Relaxed structures from a DFT study of interstitial Cr at the 30° Shockley partial in Si (Fd-3m)

They can include metastable forms and reference structures, such as a clean host or a free molecule. Learned potentials proposed many of the starting structures, and made any amorphous part.

The defect in the perfect supercell (CrSi576, charge +1, net moment 5 μB), relaxed in r2SCAN:
577
Lattice="20.0042 -18.8602 0 20.0042 18.8602 0 0 0 15.3993" pbc="T T T"
Si 20.005 -16.501 0.001
Si 22.228 -15.716 0.001
Si 15.559 -13.357 0
Si 22.226 -13.359 0.001
Si 17.782 -12.572 0.001
Si 24.449 -12.575 0.001
Si 11.113 -10.215 0
Si 17.781 -10.215 0
Si 24.446 -10.217 0.001
Si 13.336 -9.429 0
Si 20.003 -9.43 0
Si 26.669 -9.433 0.002
Si 13.336 -7.072 0
Si 20.002 -7.073 0
Si 26.666 -7.075 0.001
Si 8.892 -6.287 0
Si 15.558 -6.287 0
Si 22.224 -6.287 0.001
Si 28.89 -6.29 0.005
Si 8.892 -3.93 0
Si 15.558 -3.93 0
Si 22.223 -3.93 0
Si 28.868 -3.934 0.007
Si 35.569 -3.936 0.009
Si 4.452 -3.143 0.002
Si 11.114 -3.144 0.001
Si 17.78 -3.144 0
Si 24.445 -3.142 0.001
Si 4.448 -0.785 0.001
Si 11.114 -0.787 0
Si 17.781 -0.787 0
Si 24.446 -0.785 0.001
Si 31.113 -0.759 0.007
Si 37.789 -0.783 0.003
Si 0.003 0.002 0.002
Si 6.67 0 0.001
Si 13.336 -0.002 0.001
Si 20.003 -0.001 0
Si 26.668 0.003 0.002
Si 33.342 0.005 0.005
Si 6.668 2.357 0.001
Si 13.336 2.355 0.001
Si 20.004 2.357 0
Si 26.67 2.36 0.001
Si 33.341 2.363 0.001
Si 8.891 3.141 0.001
Si 15.559 3.137 0.002
Si 22.226 3.143 0.001
Si 28.892 3.146 0.001
Si 35.564 3.146 0.002
Si 8.889 5.498 0.001
Si 15.562 5.493 0.005
Si 22.227 5.5 0.001
Si 28.894 5.504 0
Si 11.112 6.282 0.002
Si 17.783 6.284 0.001
Si 24.449 6.287 0
Si 31.117 6.288 0.001
Si 11.111 8.64 0.003
Si 17.785 8.641 0.003
Si 24.451 8.644 0
Si 13.333 9.424 0.004
Si 20.007 9.428 0.001
Si 26.673 9.431 0
Si 13.344 11.783 0.008
Si 20.008 11.785 0.002
Si 26.674 11.788 0
Si 15.563 12.57 0.007
Si 22.23 12.573 0
Si 22.235 14.93 0.005
Si 17.786 15.721 0.004
Si 31.072 -3.112 0.071
Si 18.894 -15.715 1.926
Si 18.892 -13.358 1.925
Si 25.56 -13.36 1.926
Si 14.447 -12.572 1.926
Si 21.115 -12.573 1.925
Si 14.447 -10.215 1.925
Si 21.114 -10.216 1.925
Si 27.781 -10.219 1.926
Si 10.002 -9.429 1.925
Si 16.67 -9.43 1.925
Si 23.336 -9.431 1.926
Si 10.003 -7.072 1.925
Si 16.669 -7.073 1.925
Si 23.335 -7.074 1.925
Si 30.003 -7.077 1.928
Si 12.225 -6.287 1.925
Si 18.892 -6.287 1.925
Si 25.557 -6.288 1.926
Si 32.224 -6.291 1.928
Si 5.56 -3.929 1.926
Si 12.226 -3.93 1.925
Si 18.891 -3.93 1.925
Si 25.55 -3.93 1.928
Si 32.236 -3.934 1.943
Si 7.782 -3.143 1.926
Si 14.448 -3.144 1.925
Si 21.112 -3.143 1.925
Si 27.769 -3.14 1.934
Si 34.453 -3.138 1.929
Si 1.114 -0.785 1.926
Si 7.781 -0.786 1.925
Si 14.448 -0.787 1.925
Si 21.113 -0.786 1.925
Si 27.778 -0.783 1.927
Si 34.454 -0.782 1.927
Si 3.336 0.001 1.925
Si 10.003 -0.001 1.925
Si 16.67 -0.003 1.926
Si 23.335 0.001 1.925
Si 29.998 0.012 1.934
Si 36.677 0.004 1.927
Si 3.334 2.358 1.925
Si 10.002 2.356 1.925
Si 16.671 2.354 1.927
Si 23.337 2.358 1.925
Si 30.003 2.367 1.928
Si 36.675 2.361 1.926
Si 5.557 3.143 1.925
Si 12.225 3.141 1.925
Si 18.892 3.142 1.925
Si 25.558 3.145 1.925
Si 32.228 3.147 1.926
Si 12.225 5.498 1.926
Si 18.894 5.499 1.926
Si 25.561 5.502 1.925
Si 32.229 5.504 1.925
Si 7.778 6.284 1.926
Si 14.447 6.283 1.926
Si 21.116 6.286 1.925
Si 27.782 6.289 1.925
Si 14.45 8.641 1.927
Si 21.118 8.643 1.926
Si 27.784 8.646 1.925
Si 9.999 9.426 1.927
Si 16.672 9.427 1.926
Si 23.34 9.43 1.925
Si 16.675 11.784 1.93
Si 23.341 11.787 1.926
Si 18.896 12.573 1.926
Si 25.563 12.574 1.925
Si 18.897 14.93 1.927
Si 21.119 15.718 1.926
Si 11.114 -10.215 3.85
Si 8.893 -3.929 3.85
Si 4.448 -3.143 3.85
Si 4.447 -0.786 3.85
Si 11.114 -0.787 3.85
Si 17.781 -0.788 3.85
Si 6.67 0 3.85
Si 13.337 -0.002 3.85
Si 13.336 2.355 3.85
Si 17.784 8.642 3.85
Si 24.451 8.644 3.85
Si 26.673 9.431 3.85
Si 20.008 11.786 3.85
Si 26.674 11.788 3.85
Si 22.23 12.574 3.85
Si 22.23 14.931 3.85
Si 17.785 15.719 3.85
Si 20.005 -16.501 3.85
Si 22.228 -15.716 3.85
Si 15.559 -13.357 3.85
Si 22.226 -13.359 3.85
Si 17.782 -12.573 3.85
Si 24.449 -12.574 3.85
Si 17.781 -10.216 3.85
Si 24.447 -10.217 3.85
Si 13.336 -9.429 3.85
Si 20.003 -9.43 3.85
Si 26.669 -9.432 3.85
Si 13.336 -7.072 3.85
Si 20.002 -7.073 3.85
Si 26.668 -7.075 3.85
Si 8.892 -6.287 3.85
Si 15.559 -6.287 3.85
Si 22.224 -6.287 3.85
Si 28.89 -6.288 3.85
Si 15.559 -3.93 3.85
Si 22.22 -3.93 3.85
Si 28.889 -3.932 3.851
Si 35.568 -3.93 3.851
Si 11.115 -3.144 3.85
Si 17.781 -3.145 3.85
Si 24.44 -3.142 3.85
Si 31.109 -3.138 3.851
Si 24.445 -0.785 3.85
Si 31.118 -0.78 3.851
Si 37.789 -0.784 3.85
Si 0.003 0.002 3.85
Si 20.003 -0.001 3.85
Si 26.666 0.004 3.851
Si 33.34 0.004 3.85
Si 6.668 2.357 3.85
Si 20.004 2.357 3.85
Si 26.669 2.361 3.85
Si 33.341 2.361 3.85
Si 8.891 3.141 3.85
Si 15.559 3.141 3.85
Si 22.226 3.143 3.85
Si 35.563 3.146 3.85
Si 28.89 3.151 3.851
Si 8.89 5.499 3.85
Si 15.56 5.498 3.85
Si 22.228 5.5 3.85
Si 28.893 5.507 3.85
Si 11.112 6.283 3.85
Si 17.782 6.284 3.85
Si 24.45 6.287 3.85
Si 31.117 6.289 3.85
Si 11.113 8.64 3.85
Si 13.335 9.426 3.85
Si 20.006 9.429 3.85
Si 13.338 11.783 3.85
Si 15.559 12.573 3.85
Si 18.894 -15.715 5.775
Si 18.892 -13.358 5.775
Si 25.56 -13.36 5.775
Si 14.447 -12.572 5.775
Si 21.115 -12.573 5.775
Si 14.447 -10.215 5.775
Si 21.114 -10.216 5.775
Si 27.781 -10.219 5.775
Si 10.002 -9.429 5.775
Si 16.67 -9.43 5.775
Si 23.336 -9.431 5.775
Si 10.003 -7.072 5.775
Si 16.669 -7.073 5.775
Si 23.335 -7.074 5.775
Si 30.003 -7.077 5.773
Si 12.225 -6.287 5.775
Si 18.892 -6.287 5.775
Si 25.557 -6.287 5.775
Si 32.224 -6.291 5.773
Si 5.561 -3.929 5.774
Si 12.226 -3.93 5.775
Si 18.891 -3.93 5.776
Si 25.55 -3.93 5.773
Si 32.236 -3.935 5.758
Si 7.782 -3.143 5.774
Si 14.448 -3.145 5.775
Si 21.112 -3.143 5.776
Si 27.769 -3.14 5.768
Si 34.454 -3.138 5.773
Si 1.114 -0.785 5.774
Si 7.781 -0.786 5.775
Si 14.448 -0.787 5.775
Si 21.113 -0.786 5.775
Si 27.778 -0.783 5.775
Si 34.455 -0.782 5.773
Si 3.337 0.001 5.775
Si 10.003 -0.001 5.775
Si 16.67 -0.003 5.774
Si 23.335 0.001 5.776
Si 29.998 0.011 5.768
Si 36.677 0.003 5.774
Si 3.334 2.358 5.775
Si 10.002 2.356 5.775
Si 16.671 2.354 5.774
Si 23.337 2.358 5.775
Si 30.003 2.367 5.774
Si 36.675 2.361 5.775
Si 5.557 3.143 5.775
Si 12.225 3.14 5.775
Si 18.892 3.142 5.775
Si 25.558 3.145 5.776
Si 32.228 3.146 5.775
Si 12.225 5.498 5.774
Si 18.894 5.499 5.774
Si 25.561 5.502 5.775
Si 32.229 5.504 5.775
Si 7.778 6.284 5.775
Si 14.447 6.283 5.775
Si 21.116 6.286 5.775
Si 27.782 6.289 5.776
Si 14.45 8.641 5.773
Si 21.118 8.643 5.774
Si 27.784 8.646 5.775
Si 9.999 9.426 5.774
Si 16.672 9.427 5.774
Si 23.34 9.43 5.775
Si 16.676 11.784 5.771
Si 23.341 11.787 5.774
Si 18.896 12.573 5.774
Si 25.563 12.574 5.775
Si 18.897 14.93 5.773
Si 21.119 15.718 5.775
Si 31.073 -3.112 7.631
Si 20.005 -16.501 7.699
Si 22.228 -15.716 7.7
Si 15.559 -13.357 7.7
Si 22.226 -13.359 7.7
Si 17.782 -12.572 7.7
Si 24.449 -12.574 7.7
Si 11.114 -10.215 7.7
Si 17.781 -10.215 7.7
Si 24.447 -10.217 7.7
Si 13.336 -9.43 7.7
Si 20.003 -9.43 7.7
Si 26.669 -9.432 7.699
Si 13.336 -7.072 7.7
Si 20.002 -7.073 7.7
Si 26.667 -7.075 7.7
Si 8.892 -6.287 7.7
Si 15.558 -6.287 7.7
Si 22.224 -6.287 7.7
Si 28.89 -6.29 7.696
Si 8.892 -3.93 7.7
Si 15.558 -3.93 7.7
Si 22.223 -3.93 7.7
Si 28.868 -3.934 7.695
Si 35.57 -3.936 7.693
Si 4.452 -3.142 7.698
Si 11.114 -3.144 7.7
Si 17.78 -3.144 7.7
Si 24.445 -3.142 7.7
Si 4.448 -0.785 7.699
Si 11.114 -0.787 7.7
Si 17.781 -0.787 7.7
Si 24.446 -0.785 7.7
Si 31.113 -0.76 7.695
Si 37.789 -0.783 7.697
Si 0.004 0.002 7.699
Si 6.67 0 7.7
Si 13.336 -0.003 7.7
Si 20.003 -0.001 7.7
Si 26.668 0.003 7.7
Si 33.342 0.005 7.696
Si 6.668 2.357 7.7
Si 13.336 2.354 7.699
Si 20.004 2.357 7.7
Si 26.67 2.36 7.7
Si 33.341 2.363 7.7
Si 8.891 3.141 7.7
Si 15.559 3.137 7.698
Si 22.226 3.143 7.7
Si 28.892 3.146 7.7
Si 35.564 3.146 7.699
Si 8.889 5.498 7.699
Si 15.562 5.493 7.695
Si 22.227 5.5 7.7
Si 28.894 5.504 7.7
Si 11.112 6.282 7.699
Si 17.783 6.284 7.7
Si 24.449 6.287 7.7
Si 31.117 6.288 7.7
Si 11.111 8.64 7.697
Si 17.786 8.641 7.698
Si 24.451 8.644 7.7
Si 13.333 9.424 7.697
Si 20.008 9.428 7.699
Si 26.673 9.431 7.7
Si 13.344 11.783 7.693
Si 20.008 11.785 7.697
Si 26.674 11.788 7.7
Si 15.563 12.57 7.694
Si 22.23 12.573 7.7
Si 22.235 14.93 7.695
Si 17.786 15.721 7.696
Si 32.175 -3.892 9.533
Si 18.895 -15.715 9.624
Si 18.893 -13.358 9.625
Si 25.56 -13.36 9.625
Si 14.447 -12.572 9.625
Si 21.116 -12.573 9.625
Si 14.447 -10.215 9.625
Si 21.114 -10.216 9.625
Si 27.779 -10.218 9.624
Si 10.002 -9.429 9.625
Si 16.67 -9.43 9.625
Si 23.337 -9.431 9.625
Si 10.002 -7.072 9.625
Si 16.669 -7.073 9.625
Si 23.334 -7.074 9.625
Si 29.994 -7.077 9.627
Si 12.225 -6.287 9.625
Si 18.891 -6.287 9.625
Si 25.556 -6.287 9.624
Si 32.218 -6.301 9.609
Si 5.559 -3.929 9.624
Si 12.225 -3.93 9.625
Si 18.891 -3.93 9.625
Si 25.555 -3.93 9.626
Si 7.782 -3.144 9.625
Si 14.447 -3.144 9.625
Si 21.113 -3.143 9.625
Si 27.776 -3.139 9.626
Si 34.461 -3.129 9.609
Si 1.116 -0.783 9.623
Si 7.78 -0.787 9.624
Si 14.447 -0.787 9.625
Si 21.113 -0.786 9.625
Si 27.778 -0.783 9.626
Si 34.451 -0.774 9.627
Si 3.338 0.001 9.624
Si 10.003 -0.002 9.624
Si 16.67 -0.002 9.625
Si 23.335 0.001 9.625
Si 29.999 0.005 9.625
Si 36.678 0.004 9.621
Si 3.335 2.359 9.624
Si 10.001 2.355 9.624
Si 16.671 2.355 9.624
Si 23.337 2.358 9.625
Si 30.005 2.363 9.626
Si 36.675 2.362 9.624
Si 5.558 3.143 9.624
Si 12.224 3.138 9.624
Si 18.892 3.141 9.625
Si 25.559 3.145 9.625
Si 32.228 3.147 9.624
Si 12.224 5.495 9.623
Si 18.895 5.498 9.624
Si 25.561 5.502 9.625
Si 32.229 5.504 9.625
Si 7.779 6.284 9.624
Si 14.45 6.27 9.621
Si 21.116 6.285 9.625
Si 27.783 6.288 9.625
Si 14.459 8.626 9.607
Si 21.119 8.642 9.624
Si 27.784 8.646 9.625
Si 9.999 9.425 9.621
Si 16.676 9.425 9.625
Si 23.34 9.43 9.625
Si 16.675 11.784 9.615
Si 23.341 11.787 9.624
Si 18.9 12.57 9.625
Si 25.563 12.574 9.625
Si 18.913 14.926 9.607
Si 21.132 15.72 9.621
Si 20.008 -16.495 11.55
Si 22.231 -15.714 11.55
Si 15.559 -13.357 11.55
Si 22.227 -13.357 11.55
Si 17.782 -12.573 11.55
Si 24.45 -12.573 11.55
Si 11.113 -10.215 11.55
Si 17.78 -10.215 11.55
Si 24.447 -10.217 11.55
Si 13.336 -9.429 11.55
Si 20.003 -9.431 11.55
Si 13.336 -7.072 11.55
Si 20.002 -7.073 11.55
Si 8.892 -6.287 11.55
Si 15.558 -6.287 11.55
Si 22.224 -6.287 11.55
Si 8.892 -3.929 11.55
Si 15.558 -3.93 11.55
Si 22.223 -3.93 11.55
Si 35.671 -3.892 11.55
Si 4.45 -3.143 11.55
Si 11.114 -3.144 11.55
Si 17.78 -3.144 11.55
Si 4.446 -0.786 11.55
Si 11.114 -0.787 11.55
Si 17.781 -0.787 11.55
Si 37.795 -0.762 11.55
Si 0.013 0.009 11.55
Si 6.669 -0.002 11.55
Si 13.336 -0.002 11.55
Si 20.003 -0.001 11.55
Si 6.667 2.355 11.55
Si 13.336 2.355 11.55
Si 20.004 2.356 11.55
Si 8.889 3.137 11.55
Si 15.559 3.138 11.55
Si 8.885 5.494 11.55
Si 15.562 5.495 11.55
Si 22.228 5.5 11.55
Si 28.895 5.504 11.55
Si 11.108 6.271 11.55
Si 17.783 6.283 11.55
Si 24.45 6.287 11.55
Si 31.117 6.288 11.55
Si 11.093 8.627 11.55
Si 17.787 8.64 11.55
Si 24.451 8.644 11.55
Si 13.336 9.339 11.549
Si 20.008 9.427 11.55
Si 26.673 9.431 11.55
Si 13.336 11.673 11.55
Si 20.01 11.784 11.549
Si 26.674 11.788 11.55
Si 22.231 12.573 11.55
Si 22.233 14.929 11.55
Si 17.867 15.746 11.549
Si 26.67 -9.432 11.55
Si 26.663 -7.075 11.55
Si 28.885 -6.29 11.55
Cr 33.339 -4.715 11.552
Si 28.883 -3.936 11.55
Si 24.445 -3.142 11.55
Si 31.097 -3.13 11.55
Si 24.446 -0.785 11.55
Si 31.119 -0.774 11.55
Si 26.667 0.003 11.55
Si 33.34 0.009 11.55
Si 26.67 2.36 11.55
Si 33.34 2.366 11.55
Si 22.226 3.143 11.55
Si 28.892 3.147 11.55
Si 35.564 3.146 11.55
Si 15.578 12.56 11.55
Si 18.895 -15.715 13.475
Si 18.892 -13.358 13.475
Si 25.56 -13.36 13.475
Si 14.447 -12.572 13.475
Si 21.116 -12.573 13.475
Si 14.447 -10.215 13.475
Si 21.114 -10.216 13.475
Si 27.779 -10.218 13.475
Si 10.002 -9.429 13.475
Si 16.67 -9.43 13.475
Si 23.336 -9.431 13.475
Si 10.002 -7.072 13.475
Si 16.669 -7.073 13.475
Si 23.334 -7.074 13.475
Si 29.994 -7.076 13.473
Si 12.225 -6.287 13.475
Si 18.891 -6.287 13.475
Si 25.556 -6.287 13.476
Si 32.218 -6.3 13.491
Si 5.559 -3.929 13.475
Si 12.225 -3.93 13.475
Si 18.891 -3.93 13.475
Si 25.554 -3.93 13.474
Si 7.782 -3.144 13.475
Si 14.447 -3.144 13.475
Si 21.113 -3.144 13.475
Si 27.776 -3.139 13.475
Si 34.46 -3.129 13.491
Si 1.115 -0.783 13.477
Si 7.78 -0.787 13.475
Si 14.447 -0.787 13.475
Si 21.113 -0.786 13.475
Si 27.778 -0.783 13.475
Si 34.45 -0.773 13.473
Si 3.338 0.001 13.475
Si 10.003 -0.002 13.475
Si 16.67 -0.002 13.475
Si 23.335 0.001 13.475
Si 29.999 0.005 13.475
Si 36.678 0.004 13.479
Si 3.335 2.359 13.475
Si 10.001 2.355 13.475
Si 16.671 2.355 13.475
Si 23.337 2.358 13.475
Si 30.005 2.363 13.474
Si 36.675 2.362 13.475
Si 5.558 3.143 13.475
Si 12.224 3.139 13.475
Si 18.892 3.141 13.475
Si 25.559 3.145 13.475
Si 32.228 3.147 13.476
Si 12.224 5.496 13.477
Si 18.895 5.499 13.475
Si 25.561 5.502 13.475
Si 32.229 5.504 13.475
Si 7.779 6.284 13.475
Si 14.45 6.271 13.478
Si 21.116 6.285 13.475
Si 27.783 6.289 13.475
Si 14.458 8.627 13.492
Si 21.119 8.642 13.475
Si 27.784 8.646 13.475
Si 9.999 9.425 13.479
Si 16.676 9.425 13.474
Si 23.34 9.43 13.475
Si 16.675 11.784 13.485
Si 23.341 11.787 13.475
Si 18.899 12.57 13.474
Si 25.563 12.574 13.475
Si 18.913 14.926 13.492
Si 21.131 15.719 13.478
Si 32.174 -3.891 13.568
